Relaxed structures: Fd-3m YPt2(100) on C2/c Y2MoO6(010)

3 cells of YPt2(100) on 1 of Y2MoO6(010), with [011] along [001]; the film is strained by −1.0% and −4.5% in the plane and +3.2% along its normal. The learned potential PET-MAD placed the film on the substrate, for up to three pairs of terminations. DFT then relaxed up to 6 Å on each side of the interface, with the rest of the substrate held and the rest of the film rigid, and the same atoms of each slab alone.

The interface (16 Mo, 96 O, 42 Pt and 53 Y atoms), relaxed in r2SCAN+rVV10:
207
Lattice="5.3349 0 0 0.2295 15.4876 0 0 0 50.4" pbc="T T F"
O 2.655 1.366 7.502
O 3.098 6.318 7.507
O 5.146 9.162 7.506
O 0.233 14.112 7.504
O 5.03 4.219 7.731
O 3.21 11.257 7.735
Y 4.002 -0.001 8.412
Y 1.408 2.579 8.548
Y 1.492 12.906 8.549
Mo 3.98 5.308 8.639
Mo 4.264 10.169 8.638
Y 1.456 7.74 8.781
O 2.839 4.1 9.41
O 5.406 11.378 9.406
O 5.296 6.224 9.524
O 2.955 9.25 9.529
O 0.094 1.167 9.653
O 2.806 14.321 9.654
O 2.697 6.583 10.123
O 0.216 8.896 10.124
O 2.828 1.614 10.31
O 5.408 13.868 10.31
O 0.17 3.559 10.473
O 2.731 11.927 10.471
Mo 4.236 2.438 11.118
Mo 3.996 13.052 11.119
Y 1.333 0 11.163
Y 1.63 5.154 11.414
Y 1.266 10.335 11.414
Y 4.116 7.745 11.465
O 3.411 3.648 12.135
O 4.821 11.84 12.135
O 4.881 1.24 12.272
O 3.35 14.248 12.274
O 0.159 6.322 12.471
O 2.737 9.167 12.472
O 2.831 6.325 12.892
O 5.401 9.163 12.892
O 2.194 1.238 13.033
O 0.703 14.25 13.033
O 0.738 3.647 13.25
O 2.159 11.84 13.25
Y 1.448 7.744 13.873
Y 4.282 5.131 13.965
Y 3.95 10.356 13.965
Y 4.001 0 14.175
Mo 1.553 2.388 14.245
Mo 1.344 13.099 14.245
O 2.78 3.549 14.939
O 5.452 11.939 14.939
O 0.153 1.635 15.111
O 2.744 13.852 15.111
O 5.384 6.614 15.284
O 2.848 8.874 15.284
O 2.733 1.13 15.588
O 5.499 14.358 15.588
O 2.629 6.108 15.761
O 0.268 9.379 15.761
O 5.337 4.195 15.933
O 2.895 11.293 15.933
Mo 1.23 5.355 16.627
Mo 1.668 10.132 16.627
Y 4.116 7.744 16.697
Y 3.835 2.612 16.907
Y 4.397 12.875 16.907
Y 1.334 0 16.999
O 2.045 4.096 17.622
O 0.852 11.391 17.622
O 0.588 6.506 17.839
O 2.309 8.982 17.839
O 5.286 1.419 17.98
O 2.946 14.069 17.98
O 2.619 1.419 18.382
O 0.278 14.069 18.382
O 3.255 6.506 18.523
O 4.976 8.982 18.523
O 4.712 4.096 18.74
O 3.52 11.391 18.74
Y 4.001 0 19.363
Y 1.167 2.612 19.456
Y 1.73 12.875 19.456
Mo 3.897 5.355 19.735
Y 1.448 7.744 19.665
Mo 4.335 10.132 19.735
O 2.67 4.195 20.429
O 0.227 11.293 20.429
O 5.296 6.108 20.602
O 2.936 9.379 20.602
O 0.066 1.13 20.774
O 2.832 14.358 20.774
O 2.717 6.614 21.079
O 0.18 8.874 21.079
O 2.821 1.635 21.251
O 5.411 13.852 21.251
O 0.113 3.549 21.423
O 2.785 11.939 21.423
Mo 4.22 2.388 22.118
Mo 4.012 13.099 22.118
Y 1.334 0 22.187
Y 1.615 5.131 22.397
Y 1.282 10.356 22.397
Y 4.116 7.744 22.489
O 3.405 3.647 23.113
O 4.827 11.84 23.113
O 4.862 1.238 23.33
O 3.37 14.25 23.33
O 0.175 6.343 23.48
O 2.722 9.143 23.481
O 2.845 6.321 23.891
O 5.388 9.164 23.891
O 2.21 1.23 24.088
O 0.687 14.256 24.089
O 0.733 3.663 24.196
O 2.164 11.822 24.198
Y 1.449 7.742 24.827
Y 4.326 5.14 24.947
Y 3.906 10.342 24.949
Y 4.23 15.485 25.13
Mo 1.555 2.448 25.233
Mo 1.339 13.035 25.233
O 2.844 3.567 25.89
O 5.387 11.913 25.889
O 0.191 1.543 26.073
O 2.704 13.935 26.077
O 0.171 6.582 26.318
O 2.734 8.891 26.323
O 2.826 1.144 26.695
O 5.404 14.335 26.697
O 0.15 4.112 26.845
O 2.828 6.087 26.799
O 5.417 9.386 26.8
O 2.756 11.361 26.846
Mo 1.36 5.339 27.568
Mo 1.547 10.134 27.572
Y 4.048 2.658 27.716
Y 4.122 7.734 27.665
Y 4.183 12.818 27.719
Y 1.564 15.483 27.764
O 2.126 3.985 28.615
O 0.781 11.496 28.603
O 0.366 1.601 28.863
O 0.782 6.458 28.866
O 2.128 9.029 28.88
O 2.532 13.881 28.871
Pt 3.944 1.289 30.387
Y 1.362 2.743 30.378
Y 1.519 12.725 30.378
Pt 4.264 14.203 30.383
Pt 4.068 3.91 30.475
Pt 4.007 6.471 30.467
Pt 4.211 9.024 30.466
Pt 4.151 11.585 30.487
Y 1.44 7.733 30.605
Pt 2.672 0.108 32.35
Pt 0.258 15.367 32.309
Pt 2.731 5.199 32.411
Pt 5.395 5.152 32.401
Pt 0.18 10.271 32.398
Pt 2.849 10.32 32.422
Y 4.013 2.569 33.037
Y 4.192 12.943 33.039
Y 4.104 7.75 33.138
Pt 1.22 1.408 34.172
Pt 1.387 6.571 34.219
Pt 1.471 11.737 34.204
Pt 1.42 3.994 34.395
Pt 1.498 9.169 34.419
Pt 1.64 14.323 34.362
Y 4.013 0.017 35.183
Y 4.075 5.149 35.223
Y 4.161 10.368 35.216
Pt 0.04 2.584 36.24
Pt 2.708 2.581 36.243
Pt 0.117 7.747 36.24
Pt 2.784 7.743 36.243
Pt 0.193 12.909 36.24
Pt 2.861 12.906 36.243
Y 1.337 0 37.211
Y 1.413 5.163 37.211
Y 1.49 10.325 37.211
Pt 4.001 1.129 38.063
Pt 4.077 6.291 38.063
Pt 4.154 11.454 38.063
Pt 4.099 3.717 38.308
Pt 4.175 8.879 38.308
Pt 4.252 14.042 38.308
Y 1.449 2.596 39.157
Y 1.525 7.758 39.157
Y 1.602 12.921 39.157
Pt 0.124 0.037 40.061
Pt 0.201 5.199 40.061
Pt 0.277 10.362 40.061
Pt 2.82 5.119 40.227
Pt 2.897 10.281 40.227
Pt 2.973 15.444 40.227
Y 4.099 2.546 41.319
Y 4.176 7.708 41.319
Y 4.252 12.871 41.319
Pt 1.434 1.83 41.881
Pt 1.511 6.993 41.881
Pt 1.587 12.155 41.881
Pt 4.216 5.031 42.645
Pt 4.293 10.193 42.645
Pt 4.369 15.356 42.645
Y 1.523 4.427 42.933
Y 1.599 9.59 42.933
Y 1.676 14.752 42.933

The strained slab of Fd-3m YPt2(100) alone (42 Pt and 21 Y atoms), relaxed in r2SCAN+rVV10:
63
Lattice="5.3349 0 0 0.2295 15.4876 0 0 0 25.6" pbc="T T F"
Pt 3.989 1.322 6.584
Pt 4.087 3.855 6.558
Pt 4.065 6.485 6.585
Pt 4.164 9.018 6.558
Pt 4.142 11.647 6.585
Pt 4.239 14.18 6.558
Y 1.37 2.582 7.142
Y 1.446 7.745 7.142
Y 1.523 12.908 7.142
Pt 2.745 5.125 8.457
Pt 5.401 5.157 8.463
Pt 2.821 10.288 8.456
Pt 5.477 10.32 8.464
Pt 2.9 15.451 8.458
Pt 5.555 15.482 8.462
Y 4.035 2.612 9.273
Y 4.112 7.775 9.273
Y 4.189 12.937 9.274
Pt 1.361 1.539 10.167
Pt 1.438 6.702 10.167
Pt 1.515 11.864 10.167
Pt 1.389 4.128 10.563
Pt 1.466 9.29 10.563
Pt 1.542 14.453 10.563
Y 3.995 0.039 11.349
Y 4.072 5.202 11.349
Y 4.148 10.364 11.349
Pt 0.038 2.584 12.328
Pt 2.705 2.581 12.33
Pt 0.114 7.747 12.328
Pt 2.782 7.743 12.33
Pt 0.191 12.909 12.328
Pt 2.858 12.906 12.33
Y 1.334 0 13.298
Y 1.411 5.163 13.298
Y 1.487 10.325 13.298
Pt 3.998 1.129 14.151
Pt 4.075 6.291 14.151
Pt 4.152 11.454 14.151
Pt 4.096 3.717 14.396
Pt 4.173 8.879 14.396
Pt 4.249 14.042 14.396
Y 1.446 2.596 15.245
Y 1.523 7.758 15.245
Y 1.599 12.921 15.245
Pt 0.121 0.037 16.149
Pt 0.198 5.199 16.149
Pt 0.275 10.362 16.149
Pt 2.818 5.119 16.315
Pt 2.894 10.281 16.315
Pt 2.971 15.444 16.315
Y 4.097 2.546 17.407
Y 4.173 7.708 17.407
Y 4.25 12.871 17.407
Pt 1.432 1.83 17.969
Pt 1.508 6.993 17.969
Pt 1.585 12.155 17.969
Pt 4.214 5.031 18.733
Pt 4.29 10.193 18.733
Pt 4.367 15.356 18.733
Y 1.52 4.427 19.021
Y 1.597 9.59 19.021
Y 1.673 14.752 19.021

The interface (16 Mo, 96 O, 42 Pt and 53 Y atoms), relaxed in r2SCAN+rVV10:
207
Lattice="5.3349 0 0 0.2295 15.4876 0 0 0 50.4" pbc="T T F"
O 4.602 1.832 7.444
O 2.706 6.643 7.561
O 5.028 9.293 7.619
O 0.609 14.278 7.567
O 4.788 4.743 7.7
O 3.155 11.379 7.809
Y 0.664 2.935 8.41
Y 4.351 0.043 8.504
Mo 3.601 5.619 8.681
Y 1.6 12.899 8.685
Mo 4.153 10.276 8.778
Y 1.2 7.891 8.857
O 2.533 4.261 9.246
O 5.278 11.563 9.489
O 4.951 6.499 9.618
O 2.761 9.375 9.575
O 2.963 14.338 9.706
O 0.271 1.272 9.899
O 2.461 6.679 10.211
O 5.337 9.118 10.216
O 2.972 1.607 10.328
O 5.309 3.725 10.424
O 5.512 13.968 10.38
O 2.746 11.96 10.572
Mo 4.069 13.094 11.134
Mo 4.267 2.417 11.216
Y 1.433 0.011 11.261
Y 1.59 5.123 11.498
Y 4.075 7.745 11.543
Y 1.263 10.387 11.515
O 3.381 3.644 12.186
O 4.848 11.877 12.19
O 3.409 14.244 12.33
O 4.901 1.254 12.419
O 0.148 6.322 12.538
O 2.721 9.179 12.547
O 2.831 6.325 12.96
O 5.401 9.163 12.96
O 2.194 1.238 13.101
O 0.703 14.25 13.101
O 0.738 3.647 13.318
O 2.159 11.84 13.318
Y 1.448 7.744 13.942
Y 4.282 5.131 14.034
Y 3.95 10.356 14.034
Y 4.001 0 14.243
Mo 1.553 2.388 14.313
Mo 1.344 13.099 14.313
O 2.78 3.549 15.008
O 5.452 11.939 15.008
O 0.153 1.635 15.18
O 2.744 13.852 15.18
O 5.384 6.614 15.352
O 2.848 8.874 15.352
O 2.733 1.13 15.657
O 5.499 14.358 15.657
O 2.629 6.108 15.829
O 0.268 9.379 15.829
O 5.337 4.195 16.002
O 2.895 11.293 16.002
Mo 1.23 5.355 16.696
Mo 1.668 10.132 16.696
Y 4.116 7.744 16.766
Y 3.835 2.612 16.975
Y 4.397 12.875 16.975
Y 1.334 0 17.068
O 2.045 4.096 17.691
O 0.852 11.391 17.691
O 0.588 6.506 17.908
O 2.309 8.982 17.908
O 5.286 1.419 18.049
O 2.946 14.069 18.049
O 2.619 1.419 18.451
O 0.278 14.069 18.451
O 3.255 6.506 18.591
O 4.976 8.982 18.591
O 4.712 4.096 18.808
O 3.52 11.391 18.808
Y 4.001 0 19.432
Y 1.167 2.612 19.524
Y 1.73 12.875 19.524
Y 1.448 7.744 19.734
Mo 3.897 5.355 19.803
Mo 4.335 10.132 19.803
O 2.67 4.195 20.498
O 0.227 11.293 20.498
O 5.296 6.108 20.67
O 2.936 9.379 20.67
O 0.066 1.13 20.843
O 2.832 14.358 20.843
O 2.717 6.614 21.147
O 0.18 8.874 21.147
O 2.821 1.635 21.319
O 5.411 13.852 21.319
O 0.113 3.549 21.492
O 2.785 11.939 21.492
Mo 4.22 2.388 22.186
Mo 4.012 13.099 22.186
Y 1.334 0 22.256
Y 1.615 5.131 22.465
Y 1.282 10.356 22.465
Y 4.116 7.744 22.558
O 3.405 3.647 23.181
O 4.827 11.84 23.181
O 4.862 1.238 23.398
O 3.37 14.25 23.398
O 0.174 6.34 23.548
O 2.736 9.157 23.546
O 2.845 6.324 23.936
O 5.403 9.168 23.966
O 2.168 1.243 24.079
O 0.713 14.254 24.149
O 0.685 3.654 24.311
O 2.187 11.838 24.27
Y 1.465 7.74 24.896
Y 4.302 5.161 25.032
Y 3.933 10.367 25.008
Y 4.264 15.468 25.186
Mo 1.526 2.397 25.288
Mo 1.391 13.065 25.312
O 2.718 3.622 25.979
O 5.452 11.927 25.966
O 2.768 13.94 26.151
O 0.172 1.618 26.264
O 0.135 6.625 26.347
O 2.767 8.918 26.366
O 2.77 1.156 26.56
O 2.768 6.149 26.809
O 5.48 14.376 26.763
O 5.466 9.419 26.92
O 2.835 11.374 26.927
O 5.34 4.213 27.057
Mo 1.328 5.371 27.631
Mo 1.633 10.134 27.645
Y 4.135 7.752 27.721
Y 3.809 2.687 27.778
Y 4.306 12.835 27.79
Y 1.451 0.026 27.938
O 2.153 4.125 28.701
O 0.908 11.489 28.717
O 0.831 6.562 28.898
O 2.28 9.036 28.938
O 2.682 13.883 28.905
O 2.563 1.471 29.165
Pt 4.543 1.249 30.369
Y 1.835 12.709 30.444
Pt 4.21 6.421 30.49
Pt 4.463 11.544 30.516
Pt 4.679 14.161 30.49
Y 1.742 2.756 30.595
Pt 4.452 3.844 30.578
Pt 4.425 8.979 30.574
Y 1.655 7.721 30.663
Pt 0.562 0.043 32.267
Pt 3.012 5.154 32.437
Pt 3.214 0.067 32.514
Pt 0.336 5.251 32.497
Pt 0.468 10.262 32.473
Pt 3.141 10.4 32.471
Y 4.445 2.581 33.141
Y 4.593 12.957 33.102
Y 4.367 7.761 33.198
Pt 1.666 1.382 34.279
Pt 1.767 6.547 34.316
Pt 1.781 11.706 34.311
Pt 1.721 3.976 34.426
Pt 1.858 9.142 34.438
Pt 1.848 14.295 34.377
Y 4.334 0.018 35.266
Y 4.399 5.17 35.289
Y 4.491 10.375 35.278
Pt 0.367 2.609 36.301
Pt 3.035 2.606 36.303
Pt 0.444 7.772 36.301
Pt 3.111 7.768 36.303
Pt 0.52 12.934 36.301
Pt 3.188 12.931 36.303
Y 1.664 0.025 37.271
Y 1.741 5.188 37.271
Y 1.817 10.35 37.271
Pt 4.328 1.154 38.123
Pt 4.405 6.316 38.123
Pt 4.481 11.479 38.123
Pt 4.426 3.741 38.368
Pt 4.503 8.904 38.368
Pt 4.579 14.066 38.368
Y 1.776 2.621 39.217
Y 1.853 7.783 39.217
Y 1.929 12.946 39.217
Pt 0.451 0.061 40.121
Pt 0.528 5.224 40.121
Pt 0.604 10.386 40.121
Pt 3.147 5.144 40.288
Pt 3.224 10.306 40.288
Pt 3.3 15.469 40.288
Y 4.426 2.571 41.38
Y 4.503 7.733 41.38
Y 4.58 12.896 41.38
Pt 1.761 1.855 41.942
Pt 1.838 7.017 41.942
Pt 1.914 12.18 41.942
Pt 4.543 5.056 42.705
Pt 4.62 10.218 42.705
Pt 4.696 15.381 42.705
Y 1.85 4.452 42.994
Y 1.927 9.615 42.994
Y 2.003 14.777 42.994

The slab of C2/c Y2MoO6(010) alone (16 Mo, 96 O and 32 Y atoms), relaxed in r2SCAN+rVV10:
144
Lattice="5.3349 0 0 0.2295 15.4876 0 0 0 35.84" pbc="T T F"
O 4.602 1.832 7.119
O 2.706 6.643 7.236
O 0.609 14.278 7.243
O 5.028 9.293 7.294
O 4.788 4.743 7.375
O 3.155 11.379 7.484
Y 0.664 2.935 8.085
Y 4.351 0.043 8.179
Mo 3.601 5.619 8.356
Y 1.6 12.899 8.36
Y 1.2 7.891 8.533
Mo 4.153 10.276 8.453
O 2.533 4.261 8.922
O 2.761 9.375 9.25
O 5.278 11.563 9.165
O 4.951 6.499 9.294
O 2.963 14.338 9.381
O 0.271 1.272 9.575
O 2.461 6.679 9.886
O 5.337 9.118 9.892
O 2.972 1.607 10.004
O 5.309 3.725 10.099
O 5.512 13.968 10.055
O 2.746 11.96 10.247
Mo 4.069 13.094 10.809
Y 1.433 0.011 10.936
Mo 4.267 2.417 10.892
Y 1.59 5.123 11.173
Y 4.075 7.745 11.218
Y 1.263 10.387 11.191
O 3.381 3.644 11.861
O 4.848 11.877 11.865
O 3.409 14.244 12.006
O 4.901 1.254 12.094
O 0.148 6.322 12.213
O 2.721 9.179 12.223
O 2.831 6.325 12.636
O 5.401 9.163 12.636
O 2.194 1.238 12.777
O 0.703 14.25 12.777
O 0.738 3.647 12.994
O 2.159 11.84 12.994
Y 1.448 7.744 13.617
Y 4.282 5.131 13.71
Y 3.95 10.356 13.71
Y 4.001 0 13.919
Mo 1.553 2.388 13.989
Mo 1.344 13.099 13.989
O 2.78 3.549 14.683
O 5.452 11.939 14.683
O 0.153 1.635 14.855
O 2.744 13.852 14.855
O 5.384 6.614 15.028
O 2.848 8.874 15.028
O 2.733 1.13 15.332
O 5.499 14.358 15.332
O 2.629 6.108 15.505
O 0.268 9.379 15.505
O 5.337 4.195 15.677
O 2.895 11.293 15.677
Mo 1.23 5.355 16.371
Y 4.116 7.744 16.441
Mo 1.668 10.132 16.371
Y 1.334 0 16.743
Y 3.835 2.612 16.651
Y 4.397 12.875 16.651
O 2.045 4.096 17.366
O 0.852 11.391 17.366
O 0.588 6.506 17.583
O 2.309 8.982 17.583
O 5.286 1.419 17.724
O 2.946 14.069 17.724
O 2.619 1.419 18.126
O 0.278 14.069 18.126
O 3.255 6.506 18.267
O 4.976 8.982 18.267
O 4.712 4.096 18.484
O 3.52 11.391 18.484
Y 4.001 0 19.107
Y 1.167 2.612 19.2
Y 1.73 12.875 19.2
Y 1.448 7.744 19.409
Mo 3.897 5.355 19.479
Mo 4.335 10.132 19.479
O 2.67 4.195 20.173
O 0.227 11.293 20.173
O 5.296 6.108 20.346
O 2.936 9.379 20.346
O 0.066 1.13 20.518
O 2.832 14.358 20.518
O 2.717 6.614 20.823
O 0.18 8.874 20.823
O 2.821 1.635 20.995
O 5.411 13.852 20.995
O 0.113 3.549 21.167
O 2.785 11.939 21.167
Y 1.334 0 21.931
Mo 4.22 2.388 21.862
Mo 4.012 13.099 21.862
Y 1.615 5.131 22.141
Y 1.282 10.356 22.141
Y 4.116 7.744 22.233
O 3.405 3.647 22.857
O 4.827 11.84 22.857
O 4.862 1.238 23.074
O 3.37 14.25 23.074
O 0.147 6.306 23.206
O 2.713 9.146 23.191
O 2.806 6.315 23.635
O 5.373 9.178 23.622
O 2.24 1.244 23.752
O 0.737 14.24 23.835
O 0.706 3.634 23.986
O 2.17 11.869 23.975
Y 1.395 7.735 24.626
Y 4.253 5.117 24.683
Y 3.914 10.38 24.659
Y 4.099 0.008 24.918
Mo 1.599 2.409 24.953
Mo 1.389 13.087 25.031
O 5.399 11.957 25.596
O 2.638 3.713 25.746
O 2.829 13.966 25.782
O 0.318 1.591 25.853
O 2.652 9.109 25.941
O 5.108 6.69 25.951
O 2.949 1.271 26.268
O 2.266 6.501 26.542
O 0.283 14.327 26.456
O 5.405 9.373 26.589
O 2.612 11.549 26.665
O 5.168 4.278 26.904
Y 3.846 7.884 27.318
Mo 1.471 10.271 27.375
Mo 0.912 5.624 27.477
Y 4.247 12.897 27.497
Y 1.655 0.046 27.643
Y 3.309 2.931 27.779
O 0.487 11.381 28.345
O 2.09 4.741 28.457
O 2.334 9.274 28.531
O 5.362 6.663 28.591
O 3.251 14.285 28.576
O 1.848 1.858 28.667

The interface (16 Mo, 96 O, 42 Pt and 53 Y atoms), relaxed in r2SCAN+rVV10:
207
Lattice="5.3349 0 0 0.2295 15.4876 0 0 0 50.4" pbc="T T F"
O 4.602 1.832 7.334
O 2.706 6.643 7.451
O 5.028 9.293 7.509
O 0.609 14.278 7.458
O 4.788 4.743 7.591
O 3.155 11.379 7.7
Y 0.664 2.935 8.301
Y 4.351 0.043 8.395
Mo 3.601 5.619 8.571
Y 1.6 12.899 8.575
Y 1.2 7.891 8.748
Mo 4.153 10.276 8.669
O 2.533 4.261 9.137
O 5.278 11.563 9.38
O 4.951 6.499 9.509
O 2.761 9.375 9.465
O 2.963 14.338 9.597
O 0.271 1.272 9.79
O 2.461 6.679 10.102
O 5.337 9.118 10.107
O 2.972 1.607 10.219
O 5.309 3.725 10.314
O 5.512 13.968 10.27
O 2.746 11.96 10.462
Mo 4.069 13.094 11.024
Mo 4.267 2.417 11.107
Y 1.433 0.011 11.152
Y 1.59 5.123 11.389
Y 4.075 7.745 11.434
Y 1.263 10.387 11.406
O 3.381 3.644 12.077
O 4.848 11.877 12.081
O 3.409 14.244 12.221
O 4.901 1.254 12.309
O 0.148 6.322 12.429
O 2.721 9.179 12.438
O 2.831 6.325 12.851
O 5.401 9.163 12.851
O 2.194 1.238 12.992
O 0.703 14.25 12.992
O 0.738 3.647 13.209
O 2.159 11.84 13.209
Y 1.448 7.744 13.832
Y 4.282 5.131 13.925
Y 3.95 10.356 13.925
Y 4.001 0 14.134
Mo 1.553 2.388 14.204
Mo 1.344 13.099 14.204
O 2.78 3.549 14.898
O 5.452 11.939 14.898
O 0.153 1.635 15.071
O 2.744 13.852 15.071
O 5.384 6.614 15.243
O 2.848 8.874 15.243
O 2.733 1.13 15.548
O 5.499 14.358 15.548
O 2.629 6.108 15.72
O 0.268 9.379 15.72
O 5.337 4.195 15.893
O 2.895 11.293 15.893
Mo 1.23 5.355 16.587
Mo 1.668 10.132 16.587
Y 4.116 7.744 16.657
Y 3.835 2.612 16.866
Y 4.397 12.875 16.866
Y 1.334 0 16.958
O 2.045 4.096 17.582
O 0.852 11.391 17.582
O 0.588 6.506 17.799
O 2.309 8.982 17.799
O 5.286 1.419 17.94
O 2.946 14.069 17.94
O 2.619 1.419 18.341
O 0.278 14.069 18.341
O 3.255 6.506 18.482
O 4.976 8.982 18.482
O 4.712 4.096 18.699
O 3.52 11.391 18.699
Y 4.001 0 19.323
Y 1.167 2.612 19.415
Y 1.73 12.875 19.415
Y 1.448 7.744 19.624
Mo 3.897 5.355 19.694
Mo 4.335 10.132 19.694
O 2.67 4.195 20.388
O 0.227 11.293 20.388
O 5.296 6.108 20.561
O 2.936 9.379 20.561
O 0.066 1.13 20.733
O 2.832 14.358 20.733
O 2.717 6.614 21.038
O 0.18 8.874 21.038
O 2.821 1.635 21.21
O 5.411 13.852 21.21
O 0.113 3.549 21.383
O 2.785 11.939 21.383
Y 1.334 0 22.147
Mo 4.22 2.388 22.077
Mo 4.012 13.099 22.077
Y 1.615 5.131 22.356
Y 4.116 7.744 22.449
Y 1.282 10.356 22.356
O 3.405 3.647 23.072
O 4.827 11.84 23.072
O 4.862 1.238 23.289
O 3.37 14.25 23.289
O 0.172 6.34 23.433
O 2.727 9.142 23.424
O 2.844 6.319 23.821
O 5.397 9.167 23.845
O 2.181 1.239 24.006
O 2.173 11.819 24.108
O 0.726 14.273 24.127
O 0.681 3.683 24.229
Y 1.457 7.725 24.771
Y 4.289 5.171 24.933
Y 3.916 10.37 24.857
Y 4.273 15.467 25.077
Mo 1.543 2.429 25.191
Mo 1.419 13.006 25.228
O 5.367 11.963 25.81
O 2.663 3.707 25.969
O 2.715 14.06 26.091
O 0.224 1.595 26.192
O 0.111 6.621 26.207
O 2.742 8.959 26.236
O 2.85 1.241 26.476
O 2.8 6.226 26.689
O 5.364 9.383 26.736
O 2.684 11.539 26.684
O 5.357 14.425 26.822
O 5.326 4.175 27.053
Mo 1.532 10.187 27.334
Mo 1.342 5.375 27.442
Y 4.122 7.725 27.634
Y 1.467 0.051 27.654
Y 3.783 2.724 27.729
Y 4.208 12.839 27.693
O 0.647 11.544 28.386
O 2.33 4.227 28.673
O 0.752 6.622 28.673
O 2.268 9.306 28.758
O 2.654 14.018 28.93
O 2.512 1.437 29.185
Y 1.514 12.456 30.137
Y 1.491 7.923 30.288
Y 2.053 3.122 30.538
Y 3.145 15.315 30.698
Pt 4.145 7.516 31.033
Pt 4.249 12.467 31.142
Pt 4.927 2.054 31.301
Pt 0.432 14.983 31.435
Pt 5.348 5.122 31.672
Pt 5.477 10.096 31.68
Y 2.629 5.774 32.64
Y 2.767 10.641 32.58
Pt 1.619 13.375 33.182
Pt 3.763 3.24 33.33
Pt 1.351 8.256 33.342
Pt 1.086 3.258 33.458
Pt 4.104 8.314 33.596
Pt 4.299 13.553 33.58
Y 5.281 0.63 34.061
Y 5.434 10.991 34.428
Y 5.264 5.741 34.477
Pt 2.502 1.799 35.297
Pt 2.707 12.118 35.278
Pt 2.551 6.965 35.364
Pt 2.575 4.358 35.459
Pt 2.591 9.522 35.485
Pt 2.659 14.67 35.474
Y 5.193 3.187 36.377
Y 5.27 8.349 36.377
Y 5.346 13.512 36.377
Pt 1.153 0.608 37.344
Pt 3.82 0.605 37.346
Pt 1.229 5.771 37.344
Pt 3.897 5.767 37.346
Pt 1.306 10.933 37.344
Pt 3.973 10.93 37.346
Y 2.526 3.186 38.305
Y 2.603 8.349 38.305
Y 2.679 13.511 38.305
Pt 5.163 1.896 39.276
Pt 5.225 4.482 39.277
Pt 5.24 7.059 39.276
Pt 5.301 9.645 39.277
Pt 5.316 12.221 39.276
Pt 5.378 14.807 39.277
Y 2.49 0.608 40.379
Y 2.566 5.771 40.379
Y 2.643 10.933 40.379
Pt 1.194 3.171 41.188
Pt 3.858 3.205 41.187
Pt 1.271 8.333 41.188
Pt 3.935 8.368 41.187
Pt 1.347 13.496 41.188
Pt 4.011 13.53 41.187
Y 5.153 0.613 42.563
Y 5.23 5.775 42.563
Y 5.306 10.938 42.563
Pt 2.535 1.873 43.097
Pt 2.521 4.529 43.085
Pt 2.612 7.036 43.097
Pt 2.597 9.692 43.085
Pt 2.688 12.198 43.097
Pt 2.674 14.854 43.085

The strained slab of Fd-3m YPt2(100) alone (42 Pt and 21 Y atoms), relaxed in r2SCAN+rVV10:
63
Lattice="5.3349 0 0 0.2295 15.4876 0 0 0 25.6" pbc="T T F"
Y 5.152 12.587 6.543
Y 2.381 3.326 6.567
Y 5.291 7.406 6.63
Pt 2.476 13.402 6.926
Pt 2.633 8.333 6.956
Pt 5.344 2.1 7.252
Pt 5.244 4.811 7.591
Pt 5.169 10.043 7.646
Pt 5.247 15.104 7.718
Y 2.524 10.912 8.271
Y 2.375 0.438 8.36
Y 2.545 5.94 8.463
Pt 3.623 3.17 9.149
Pt 3.936 13.354 9.349
Pt 1.218 8.355 9.401
Pt 0.972 3.171 9.534
Pt 3.951 8.279 9.461
Pt 1.205 13.441 9.465
Y 5.065 0.578 10.405
Y 5.185 5.689 10.418
Y 5.229 10.88 10.4
Pt 2.505 1.673 11.196
Pt 2.595 11.997 11.245
Pt 2.502 6.857 11.269
Pt 2.558 4.245 11.463
Pt 2.588 9.411 11.517
Pt 2.671 14.565 11.482
Y 5.157 3.126 12.359
Y 5.233 8.289 12.359
Y 5.31 13.451 12.359
Pt 1.117 0.548 13.325
Pt 3.784 0.544 13.328
Pt 1.193 5.71 13.325
Pt 3.86 5.707 13.328
Pt 1.27 10.873 13.325
Pt 3.937 10.869 13.328
Y 2.49 3.126 14.286
Y 2.566 8.288 14.286
Y 2.643 13.451 14.286
Pt 5.127 1.835 15.257
Pt 5.188 4.421 15.258
Pt 5.203 6.998 15.257
Pt 5.265 9.584 15.258
Pt 5.28 12.16 15.257
Pt 5.341 14.747 15.258
Y 2.453 0.547 16.36
Y 2.53 5.71 16.36
Y 2.606 10.872 16.36
Pt 1.158 3.11 17.169
Pt 3.822 3.145 17.168
Pt 1.234 8.273 17.169
Pt 3.898 8.307 17.168
Pt 1.311 13.435 17.169
Pt 3.975 13.47 17.168
Y 5.117 0.552 18.544
Y 5.194 5.714 18.544
Y 5.27 10.877 18.544
Pt 2.499 1.812 19.078
Pt 2.485 4.469 19.066
Pt 2.575 6.975 19.078
Pt 2.561 9.631 19.066
Pt 2.652 12.137 19.078
Pt 2.638 14.794 19.066
